Relaxed structures: Hf2Mn3Fe

The outermost plane of Mn on both faces of a (10-10) film of Hf2Mn3Fe was replaced by Ti, Cr or Co. The film has 36 atoms in its cell. They relaxed, at the in-plane lattice that an earlier step gave it.

A (10-10) film of Hf2Mn3Fe, about 12 Å thick (on the ordered crystal's own axes), spin-polarized, relaxed in PBEsol:
36
Lattice="4.8007 0 0 0 8.0915 0 0 0 24.1449" pbc="T T F"
Hf 0 0.479 6.546
Mn 2.4 2.023 6.454
Hf 0 3.567 6.546
Mn 1.163 6.069 7.305
Mn 3.637 6.069 7.305
Fe 2.4 0.003 7.897
Fe 2.4 4.043 7.897
Mn 1.172 2.023 8.59
Mn 3.629 2.023 8.59
Hf 0 4.559 9.309
Hf 0 7.579 9.309
Mn 2.4 6.069 9.361
Mn 0 2.023 10.631
Hf 2.4 0.534 10.687
Hf 2.4 3.511 10.687
Mn 1.215 6.069 11.374
Mn 3.585 6.069 11.374
Fe 0 0 12.072
Fe 0 4.046 12.072
Mn 1.215 2.023 12.771
Mn 3.585 2.023 12.771
Hf 2.4 4.58 13.458
Mn 0 6.069 13.514
Hf 2.4 7.557 13.458
Hf 0 0.513 14.836
Mn 2.4 2.023 14.784
Hf 0 3.533 14.836
Mn 1.172 6.069 15.555
Mn 3.629 6.069 15.555
Fe 2.4 4.049 16.248
Fe 2.4 8.088 16.248
Mn 1.163 2.023 16.84
Mn 3.637 2.023 16.84
Hf 0 4.524 17.599
Hf 0 7.613 17.599
Mn 2.4 6.069 17.691

A (10-10) film of Hf2Mn3Fe, about 12 Å thick (on the ordered crystal's own axes), with Ti for the outermost Mn, spin-polarized, relaxed in PBEsol:
36
Lattice="4.8007 0 0 0 8.0915 0 0 0 24.2383" pbc="T T F"
Ti 2.4 2.023 6.495
Hf 0 0.402 6.62
Hf 0 3.644 6.62
Mn 1.18 6.069 7.377
Mn 3.621 6.069 7.377
Fe 2.4 0.004 7.888
Fe 2.4 4.041 7.888
Mn 1.148 2.023 8.651
Mn 3.652 2.023 8.651
Hf 0 4.567 9.38
Mn 2.4 6.069 9.44
Hf 0 7.57 9.38
Hf 2.4 0.529 10.729
Mn 0 2.023 10.658
Hf 2.4 3.516 10.729
Mn 1.213 6.069 11.435
Mn 3.587 6.069 11.435
Fe 0 0 12.119
Fe 0 4.046 12.119
Mn 1.213 2.023 12.803
Mn 3.587 2.023 12.803
Hf 2.4 4.575 13.509
Hf 2.4 7.562 13.509
Mn 0 6.069 13.58
Mn 2.4 2.023 14.799
Hf 0 0.521 14.858
Hf 0 3.525 14.858
Mn 1.148 6.069 15.587
Mn 3.652 6.069 15.587
Fe 2.4 4.05 16.35
Fe 2.4 8.087 16.35
Mn 1.18 2.023 16.862
Mn 3.621 2.023 16.862
Hf 0 4.448 17.618
Hf 0 7.69 17.618
Ti 2.4 6.069 17.743

A (10-10) film of Hf2Mn3Fe, about 12 Å thick (on the ordered crystal's own axes), with Cr for the outermost Mn, spin-polarized, relaxed in PBEsol (doubtful):
36
Lattice="4.8007 0 0 0 8.0915 0 0 0 24.2383" pbc="T T F"
Hf 0 0.444 6.581
Hf 0 3.602 6.581
Cr 2.4 2.023 6.903
Mn 1.184 6.069 7.364
Mn 3.616 6.069 7.364
Fe 2.4 4.053 7.848
Fe 2.4 8.084 7.848
Mn 1.114 2.023 8.668
Mn 3.687 2.023 8.668
Hf 0 4.56 9.36
Mn 2.4 6.069 9.432
Hf 0 7.577 9.36
Hf 2.4 0.53 10.724
Mn 0 2.023 10.745
Hf 2.4 3.516 10.724
Mn 1.228 6.069 11.42
Mn 3.572 6.069 11.42
Fe 0 0 12.119
Fe 0 4.046 12.119
Mn 1.228 2.023 12.818
Mn 3.572 2.023 12.818
Hf 2.4 4.576 13.514
Mn 0 6.069 13.493
Hf 2.4 7.561 13.514
Mn 2.4 2.023 14.806
Hf 0 0.514 14.879
Hf 0 3.531 14.879
Mn 1.114 6.069 15.571
Mn 3.687 6.069 15.571
Fe 2.4 0.007 16.39
Fe 2.4 4.039 16.39
Mn 1.184 2.023 16.874
Mn 3.616 2.023 16.874
Cr 2.4 6.069 17.335
Hf 0 4.49 17.658
Hf 0 7.648 17.658

A (10-10) film of Hf2Mn3Fe, about 12 Å thick (on the ordered crystal's own axes), with Co for the outermost Mn, spin-polarized, relaxed in PBEsol:
36
Lattice="4.8007 0 0 0 8.0915 0 0 0 24.2383" pbc="T T F"
Hf 0 0.493 6.59
Hf 0 3.553 6.59
Co 2.4 2.023 6.673
Mn 1.159 6.069 7.342
Mn 3.642 6.069 7.342
Fe 2.4 4.063 7.927
Fe 2.4 8.074 7.927
Mn 1.156 2.023 8.643
Mn 3.645 2.023 8.643
Hf 0 4.559 9.35
Hf 0 7.578 9.35
Mn 2.4 6.069 9.42
Hf 2.4 0.532 10.728
Mn 0 2.023 10.71
Hf 2.4 3.514 10.728
Mn 1.222 6.069 11.42
Mn 3.579 6.069 11.42
Fe 0 0 12.119
Fe 0 4.046 12.119
Mn 1.222 2.023 12.819
Mn 3.579 2.023 12.819
Hf 2.4 4.578 13.51
Mn 0 6.069 13.528
Hf 2.4 7.559 13.51
Mn 2.4 2.023 14.818
Hf 0 0.513 14.888
Hf 0 3.533 14.888
Mn 1.156 6.069 15.595
Mn 3.645 6.069 15.595
Fe 2.4 0.017 16.311
Fe 2.4 4.028 16.311
Mn 1.159 2.023 16.897
Mn 3.642 2.023 16.897
Hf 0 4.539 17.648
Co 2.4 6.069 17.565
Hf 0 7.598 17.648
